Relaxed point defects in ZnAl6Se4As4 (I-42m)

Each is one defect in a periodic cell, named by the atoms that it adds and removes. Nearby atoms may have rearranged, and its site needn't be the most stable one. Unless it was free, the lattice is the bulk crystal's, which may come from another functional.

Be in place of one Al atom (Al23As16BeSe16Zn4, atomic moments summing to 0.6 μB), loosely relaxed in HSE06:
60
Lattice="0 11.1568 0 11.1568 0 0 2.7892 2.7892 -11.195" pbc="T T T"
Zn 2.811 2.834 -11.186
Zn 13.923 8.331 -11.183
Se 9.841 4.263 -9.838
Se 6.908 6.9 -9.848
Se 4.237 9.823 -9.847
Se 9.843 9.807 -9.84
Se 6.906 12.507 -9.835
Se 12.504 12.501 -9.843
Se 4.143 4.304 -9.735
Se 12.599 6.869 -9.736
Be 2.769 5.557 -8.484
Al 5.523 8.325 -8.453
Al 8.372 11.154 -8.461
Al 5.538 2.829 -8.449
Al 11.214 2.837 -8.438
Al 8.366 5.581 -8.431
Al 11.195 8.329 -8.446
Al 2.791 11.159 -8.429
As 12.657 4.284 -7.072
As 4.093 6.885 -7.079
As 6.958 4.195 -7.015
As 9.774 6.964 -7.013
As 6.958 9.746 -7.029
As 12.545 9.768 -7.011
As 4.191 12.553 -7.011
As 9.782 12.567 -7.028
Al 2.779 2.816 -5.614
Al 8.364 2.797 -5.604
Al 5.54 5.59 -5.605
Al 11.191 5.566 -5.606
Al 2.793 8.342 -5.623
Al 8.367 8.359 -5.598
Al 5.576 11.151 -5.59
Al 11.158 11.164 -5.582
As 1.399 1.414 -4.164
As 6.981 1.394 -4.166
As 4.181 4.179 -4.15
As 9.77 4.179 -4.176
As 1.397 6.983 -4.156
As 6.966 6.974 -4.168
As 4.178 9.746 -4.171
As 9.759 9.755 -4.161
Al 8.373 5.577 -2.75
Al 2.788 11.158 -2.751
Al 5.581 2.787 -2.739
Al 11.154 2.796 -2.732
Al 2.784 5.581 -2.734
Al 5.575 8.367 -2.738
Al 11.156 8.368 -2.728
Al 8.372 11.159 -2.739
Se 4.112 1.463 -1.334
Se 9.679 1.478 -1.329
Se 1.475 4.104 -1.331
Se 7.061 4.106 -1.338
Se 4.11 7.049 -1.323
Se 9.685 7.04 -1.327
Se 1.466 9.707 -1.334
Se 7.05 9.688 -1.334
Zn 5.587 0.004 -0.007
Zn 5.585 5.573 -0.009

Be in place of one Al atom (Al23As16BeSe16Zn4, charge -1), relaxed in HSE06:
60
Lattice="0 11.1568 0 11.1568 0 0 2.7892 2.7892 -11.195" pbc="T T T"
Zn 8.365 2.79 -11.187
Zn 8.375 8.366 -11.19
Zn 2.819 2.833 -11.143
Zn 13.919 8.32 -11.143
Se 9.83 4.247 -9.846
Se 4.165 4.315 -9.759
Se 12.57 6.843 -9.76
Se 6.91 6.909 -9.847
Se 4.251 9.825 -9.849
Se 9.84 9.814 -9.839
Se 6.897 12.501 -9.839
Se 12.486 12.49 -9.848
Al 5.53 2.839 -8.463
Al 11.205 8.323 -8.463
Al 11.205 2.831 -8.418
Be 2.786 5.583 -8.43
Al 8.368 5.579 -8.441
Al 5.531 8.33 -8.421
Al 2.789 11.158 -8.443
Al 8.367 11.158 -8.45
As 12.632 4.281 -7.107
As 4.106 6.879 -7.111
As 6.959 4.193 -7.022
As 9.777 6.965 -7.025
As 6.958 9.758 -7.036
As 12.549 9.762 -7.022
As 4.187 12.554 -7.025
As 9.779 12.555 -7.037
Al 2.762 2.833 -5.646
Al 8.369 2.793 -5.614
Al 5.54 5.61 -5.626
Al 11.195 5.552 -5.624
Al 2.818 8.329 -5.647
Al 8.368 8.366 -5.613
Al 5.574 11.157 -5.596
Al 11.161 11.159 -5.593
As 1.404 1.416 -4.183
As 6.98 1.398 -4.173
As 4.179 4.182 -4.179
As 9.77 4.18 -4.181
As 1.401 6.982 -4.178
As 6.97 6.975 -4.18
As 4.175 9.746 -4.182
As 9.761 9.754 -4.169
Al 5.575 2.796 -2.756
Al 2.783 5.578 -2.757
Al 8.372 5.579 -2.762
Al 5.579 8.369 -2.753
Al 2.786 11.16 -2.765
Al 11.157 2.79 -2.745
Al 11.162 8.363 -2.743
Al 8.374 11.161 -2.748
Se 7.05 4.114 -1.351
Se 4.113 1.462 -1.349
Se 9.693 1.463 -1.339
Se 1.465 4.116 -1.345
Se 4.116 7.04 -1.343
Se 9.7 7.025 -1.34
Se 1.457 9.714 -1.346
Se 7.044 9.696 -1.345

Be in place of one Al atom (Al23As16BeSe16Zn4, charge +1), loosely relaxed in HSE06:
60
Lattice="0 11.1568 0 11.1568 0 0 2.7892 2.7892 -11.195" pbc="T T T"
Se 9.836 4.261 -9.854
Se 6.908 6.896 -9.858
Se 4.226 9.803 -9.853
Se 6.907 12.51 -9.852
Se 12.512 12.515 -9.853
Se 9.836 9.806 -9.848
Se 4.124 4.276 -9.726
Se 12.611 6.886 -9.734
Al 5.551 2.818 -8.458
Al 11.214 2.846 -8.464
Be 2.782 5.583 -8.504
Al 5.524 8.312 -8.47
Al 11.183 8.342 -8.456
Al 2.787 11.159 -8.451
Al 8.366 11.157 -8.481
Al 8.366 5.578 -8.447
As 12.664 4.276 -7.064
As 4.077 6.885 -7.069
As 6.965 4.188 -7.017
As 9.768 6.969 -7.021
As 6.954 9.741 -7.036
As 12.55 9.765 -7.016
As 4.187 12.546 -7.018
As 9.781 12.574 -7.038
Al 2.793 2.811 -5.614
Al 8.37 2.797 -5.604
Al 5.54 5.586 -5.614
Al 11.193 5.578 -5.615
Al 2.787 8.347 -5.614
Al 8.365 8.362 -5.605
Al 5.576 11.151 -5.594
Al 11.158 11.166 -5.597
As 1.399 1.409 -4.171
As 6.982 1.395 -4.17
As 9.777 4.184 -4.18
As 1.394 6.98 -4.15
As 6.96 6.978 -4.175
As 4.182 9.745 -4.169
As 9.76 9.759 -4.167
As 4.188 4.177 -4.149
Al 8.366 5.578 -2.76
Al 2.796 11.164 -2.752
Al 5.582 2.782 -2.734
Al 11.153 2.79 -2.739
Al 2.787 5.579 -2.735
Al 5.575 8.365 -2.73
Al 11.153 8.371 -2.73
Al 8.372 11.161 -2.742
Se 4.1 1.475 -1.327
Se 9.671 1.487 -1.332
Se 1.479 4.091 -1.337
Se 7.071 4.099 -1.341
Se 9.67 7.046 -1.335
Se 4.096 7.053 -1.319
Se 1.478 9.699 -1.342
Se 7.065 9.68 -1.339
Zn 0.026 0.044 -0.043
Zn 11.13 5.544 -0.047
Zn 5.584 5.574 -0.046
Zn 5.588 11.159 -0.044
